Relaxed surfaces of LaMgNi4 (F-43m)

Miller indices refer to the conventional cell with roughly a = 7.2 Å. A slab's termination, or an adsorbate's site, needn't be the most stable one. Unless it was free, the lattice is the bulk crystal's, which may come from another functional.

A (100) slab (8 La, 8 Mg and 32 Ni atoms), relaxed in r2SCAN+rVV10:
48
Lattice="7.047 0 0 0 7.047 0 0 0 29.734" pbc="T T F"
Mg 5.285 1.762 8.034
Ni 2.787 1.004 8.935
Ni 0.736 2.519 8.935
Ni 6.043 4.26 8.935
Ni 4.528 6.311 8.935
La 3.198 3.849 9.187
La 0.325 6.722 9.187
Ni 4.45 0.926 10.551
Ni 6.121 2.597 10.551
Ni 0.836 4.36 10.564
Ni 2.687 6.211 10.564
Mg 1.762 1.762 11.268
Mg 5.285 5.285 11.268
Ni 6.213 0.834 12.201
Ni 4.358 2.689 12.201
Ni 2.659 4.388 12.231
Ni 0.864 6.183 12.231
La 3.53 0.006 13.128
La 7.041 3.517 13.128
Ni 0.87 0.863 13.969
Ni 2.653 2.66 13.969
Ni 4.387 4.394 13.969
Ni 6.184 6.177 13.969
Mg 5.285 1.762 14.87
Mg 1.762 5.285 14.865
Ni 2.66 0.87 15.766
Ni 0.863 2.653 15.766
Ni 6.177 4.387 15.766
Ni 4.394 6.184 15.766
La 3.517 3.53 16.606
La 0.006 7.041 16.606
Ni 4.388 0.864 17.503
Ni 6.183 2.659 17.503
Ni 0.834 4.358 17.533
Ni 2.689 6.213 17.533
Mg 1.762 1.762 18.466
Mg 5.285 5.285 18.466
Ni 6.211 0.836 19.17
Ni 4.36 2.687 19.17
Ni 2.597 4.45 19.183
Ni 0.926 6.121 19.183
La 3.849 0.325 20.547
La 6.722 3.198 20.547
Ni 1.004 0.736 20.8
Ni 2.519 2.787 20.8
Ni 4.26 4.528 20.8
Ni 6.311 6.043 20.8
Mg 1.762 5.285 21.7

A (100) slab (8 La, 8 Mg and 32 Ni atoms), relaxed in r2SCAN+rVV10 with the first 18 atoms held:
48
Lattice="7.047 0 0 0 7.047 0 0 0 28.8399" pbc="T T F"
La 0 0 12.211
La 3.524 3.524 12.211
Ni 4.391 0.868 13.079
Ni 6.179 2.656 13.079
Ni 0.868 4.391 13.079
Ni 2.656 6.179 13.079
Mg 1.762 1.762 13.973
Mg 5.285 5.285 13.973
Ni 6.179 0.868 14.867
Ni 4.391 2.656 14.867
Ni 2.656 4.391 14.867
Ni 0.868 6.179 14.867
La 3.524 0 15.735
La 0 3.524 15.735
Ni 0.868 0.868 16.602
Ni 2.656 2.656 16.602
Ni 4.391 4.391 16.602
Ni 6.179 6.179 16.602
Ni 6.173 0.872 8.108
Ni 4.394 2.653 8.108
Ni 2.652 4.398 8.108
Ni 0.871 6.176 8.108
La 3.522 0.002 8.218
La -0.001 3.524 8.22
Ni 0.892 0.896 9.66
Ni 2.628 2.631 9.66
Ni 4.416 4.419 9.661
Ni 6.152 6.154 9.661
Mg 5.284 1.762 10.389
Mg 1.762 5.286 10.389
Ni 2.674 0.85 11.303
Ni 0.848 2.676 11.306
Ni 6.198 4.372 11.305
Ni 4.37 6.2 11.305
Mg 5.276 1.769 17.58
Mg 1.754 5.294 17.58
Ni 2.594 0.93 18.313
Ni 0.93 2.593 18.3
Ni 6.217 4.354 18.261
Ni 4.356 6.215 18.288
La 3.835 3.845 19.656
La 6.726 6.736 19.656
Ni 4.27 1.004 19.931
Ni 2.519 6.301 19.931
Ni 6.308 2.525 19.951
Ni 0.998 4.262 19.951
Mg 1.796 1.728 20.796
Mg 6.838 3.733 22.053

A (111) slab (8 La, 8 Mg and 32 Ni atoms), relaxed in r2SCAN+rVV10 with the first 22 atoms held:
48
Lattice="4.983 0 0 0 8.6308 0 0 0 31.9144" pbc="T T F"
Ni 2.491 1.438 12.374
Ni 0 5.754 12.374
La 0 2.877 12.906
La 2.491 7.192 12.906
Ni 1.227 0.708 14.439
Ni 3.756 0.708 14.439
Ni 2.491 2.899 14.439
Ni 1.265 5.024 14.439
Ni 3.718 5.024 14.439
Ni 0 7.214 14.439
Mg 0 2.877 15.957
Mg 2.491 7.192 15.957
Ni 0 0 16.443
Ni 2.491 4.315 16.443
La 2.491 1.438 16.974
La 0 5.754 16.974
Ni 0 1.46 18.508
Ni 1.227 3.585 18.508
Ni 3.756 3.585 18.508
Ni 2.491 5.776 18.508
Ni 1.265 7.901 18.508
Ni 3.718 7.901 18.508
Mg 2.491 1.461 8.032
Ni 0 2.639 8.477
La 2.491 4.589 8.541
Ni 2.491 7.364 8.53
La 0 8.181 8.479
Ni 0 4.304 10.327
Ni 2.491 0.051 10.432
Ni 1.281 2.155 10.354
Ni 3.702 2.155 10.354
Ni 1.238 6.434 10.421
Ni 3.745 6.434 10.421
Mg 0 0.02 11.677
Mg 2.491 4.291 11.715
Mg 2.491 1.549 20.05
Mg 0 5.662 20.051
Ni 0 2.896 20.471
Ni 2.491 7.167 20.473
La 0 8.62 20.95
La 2.491 4.333 21.44
Ni 1.209 2.041 22.437
Ni 3.774 2.041 22.437
Ni 0 4.338 22.406
Ni 2.491 0.003 22.545
Ni 1.19 6.595 22.452
Ni 3.793 6.595 22.452
Mg 0 0.003 23.95

A (311) slab (5 La, 5 Mg and 20 Ni atoms), relaxed in r2SCAN+rVV10 with the first 11 atoms held:
30
Lattice="4.983 0 0 -2.4915 8.2634 0 0 0 25.471" pbc="T T F"
Ni 1.265 2.624 11.023
Ni 3.718 2.624 11.023
Ni 0 6.75 10.991
Mg 2.491 5.259 11.277
Ni 2.491 0.774 12.07
La 0 4.507 12.87
Ni 2.491 2.994 13.116
Ni -1.265 7.131 13.148
Ni 1.265 7.131 13.148
Mg 0 1.502 13.401
Ni 2.491 5.281 14.194
Ni 2.491 8.15 8.126
La 2.491 3.795 8.434
Mg 2.491 0.435 8.709
Ni 0 2.119 9
Ni -1.257 6.293 9.036
Ni 1.257 6.293 9.036
Ni 0 4.449 9.953
La 0 0.028 10.746
La 2.491 0.772 14.96
Ni 2.491 7.443 15.184
Ni 1.262 3.442 15.28
Ni 3.721 3.442 15.28
Mg 0 5.966 15.56
Ni 0 1.548 16.348
Ni -1.21 7.876 17.136
Ni 1.21 7.876 17.136
Ni 0 3.72 17.225
La 2.491 5.398 17.47
Mg 2.491 2.058 17.756

A (110) slab (5 La, 5 Mg and 20 Ni atoms), relaxed in r2SCAN+rVV10:
30
Lattice="4.983 0 0 0 7.047 0 0 0 28.0599" pbc="T T F"
Mg 2.491 2.732 7.754
Ni 0 2.741 8.158
La 0 0.098 8.861
Ni 1.224 4.498 9.218
Ni 3.759 4.498 9.218
Ni 0 2.58 10.415
Ni 2.491 6.106 10.419
La 2.491 3.252 11.341
Mg 0 5.213 11.498
Ni 1.223 0.708 11.6
Ni 3.76 0.708 11.6
Ni 0 2.534 12.825
Ni 2.491 6.009 12.786
Mg 2.491 1.692 14.03
Ni 1.247 4.231 14.03
Ni 3.736 4.231 14.03
La 0 6.908 14.03
Ni 0 2.534 15.235
Ni 2.491 6.009 15.274
Ni 1.223 0.708 16.459
Ni 3.76 0.708 16.459
Mg 0 5.213 16.562
La 2.491 3.252 16.719
Ni 0 2.58 17.645
Ni 2.491 6.106 17.641
Ni 1.224 4.498 18.841
Ni 3.759 4.498 18.841
La 0 0.098 19.199
Ni 0 2.741 19.902
Mg 2.491 2.732 20.306

A (331) slab (7 La, 7 Mg and 28 Ni atoms), relaxed in r2SCAN+rVV10 with the first 15 atoms held:
42
Lattice="4.983 0 0 2.4915 10.8602 0 0 0 26.7395" pbc="T T F"
Ni 1.265 1.416 11.85
Ni 3.718 1.416 11.85
Ni 2.491 6.868 11.825
Mg 2.491 9.717 12.453
Ni 4.983 3.447 12.67
La 4.983 8.002 12.857
Ni 2.491 0.009 13.442
Ni 3.756 5.417 13.466
Ni 6.21 5.417 13.466
Mg 2.491 2.858 14.069
Ni 2.491 7.448 14.287
La 4.983 1.143 14.474
Ni 4.983 4.01 15.059
Ni 3.718 9.418 15.083
Ni 6.248 9.418 15.083
Ni 4.983 2.619 8.005
La 4.983 7.082 8.008
Mg 2.491 2.061 8.296
Ni 1.223 4.497 8.765
Ni 3.76 4.497 8.765
Ni 4.983 9.891 8.844
La 4.983 0.031 9.406
Ni 2.491 6.381 9.494
Ni 4.983 2.898 10.265
Ni 3.741 8.3 10.279
Ni 6.225 8.3 10.279
Mg 4.983 5.737 10.842
Ni 4.983 10.316 11.125
La 2.491 3.9 11.177
Ni 2.491 0.622 15.779
Mg 4.983 7.035 15.775
La 2.491 5.198 16.016
Ni 1.26 2.642 16.622
Ni 3.723 2.642 16.622
Ni 2.491 8.036 16.639
Ni 4.983 4.555 17.469
La 4.983 9.471 17.844
Ni 2.491 1.245 18.043
Ni 3.737 6.537 18.06
Ni 6.229 6.537 18.06
Mg 4.983 1.507 18.564
Mg 2.491 3.865 18.777

A (210) slab (7 La, 7 Mg and 28 Ni atoms), relaxed in r2SCAN+rVV10 with the first 15 atoms held:
42
Lattice="7.047 0 0 -3.5235 7.8788 0 0 0 26.2942" pbc="T T F"
Ni 0.868 3.54 11.348
Ni 2.656 7.467 11.371
La 0 6.303 11.759
Ni 2.656 5.139 12.147
Ni 4.391 1.188 12.171
Mg -1.762 3.939 12.547
Ni 2.656 2.74 12.947
Ni -2.656 6.691 12.923
La 0 1.576 13.335
Ni 2.656 0.412 13.723
Ni 0.868 4.339 13.747
Mg 1.762 7.091 14.123
Ni 4.391 1.964 14.499
Ni -0.868 5.891 14.523
La 3.524 4.727 14.911
Mg -0.611 4.224 7.47
La 6.839 0.232 8.384
Ni 4.258 5.359 8.442
Ni 2.473 1.051 8.541
Ni 0.794 2.743 9.114
Ni -0.901 6.662 9.105
Mg 1.604 5.462 9.25
Ni 4.377 0.276 9.849
La 3.654 3.093 9.867
Ni -0.883 4.358 9.915
Ni -0.865 1.951 10.644
Ni 4.323 5.977 10.639
Mg 1.703 0.792 10.947
Ni -0.869 3.529 15.285
Ni -2.642 7.493 15.265
Mg 1.725 2.338 15.69
Ni 6.157 1.167 16.015
Ni 0.804 5.047 16
Ni 4.375 2.853 16.814
Ni 2.637 6.662 16.799
La 0.099 7.863 16.763
Ni 0.852 0.427 17.44
Ni 2.549 4.297 17.473
Mg -2.17 5.641 17.786
Ni 2.469 2.067 18.097
La -0.244 2.935 18.22
Ni 0.635 5.53 18.21

A (211) slab (8 La, 8 Mg and 32 Ni atoms), relaxed in r2SCAN+rVV10 with the first 18 atoms held:
48
Lattice="4.983 0 0 0 12.2058 0 0 0 26.461" pbc="T T F"
Ni 1.227 10.672 11.449
Ni 3.756 10.672 11.449
Ni 2.491 2.535 12.135
Mg 0 1.017 12.157
La 0 4.069 12.157
Ni 0 8.669 12.157
Ni 1.265 6.604 12.887
Ni 3.718 6.604 12.887
La 2.491 0 13.596
Ni 2.491 4.6 13.596
Mg 2.491 9.154 13.596
Ni 0 10.672 13.574
Ni 1.227 2.535 14.326
Ni 3.756 2.535 14.326
Ni 0 0.532 15.034
Mg 0 5.086 15.034
Ni 2.491 6.604 15.012
La 0 8.137 15.034
La 2.491 4.372 7.6
Mg 2.491 1.205 7.934
Ni 0 2.425 8.041
Ni 2.491 8.475 8.1
Mg 0 8.736 8.334
Ni 1.25 6.465 8.712
Ni 3.733 6.465 8.712
La 0 11.967 9.215
Ni 0 4.498 9.313
Ni 2.491 10.611 9.27
Ni 1.288 2.524 10.007
Ni 3.695 2.524 10.007
Ni 2.491 0.508 10.686
Mg 2.491 5.044 10.68
La 2.491 8.192 10.665
Ni 0 6.524 10.762
Ni 1.229 10.726 15.777
Ni 3.754 10.726 15.777
Ni 0 2.476 16.356
Mg 2.491 0.979 16.478
Ni 2.491 8.661 16.533
La 2.491 4.158 16.69
Ni 1.201 6.638 17.043
Ni 3.782 6.638 17.043
Ni 0 4.526 17.678
Ni 2.491 10.632 17.745
Mg 0 8.891 18.024
La 0 0.018 18.263
Ni 1.237 2.402 18.37
Ni 3.746 2.402 18.37
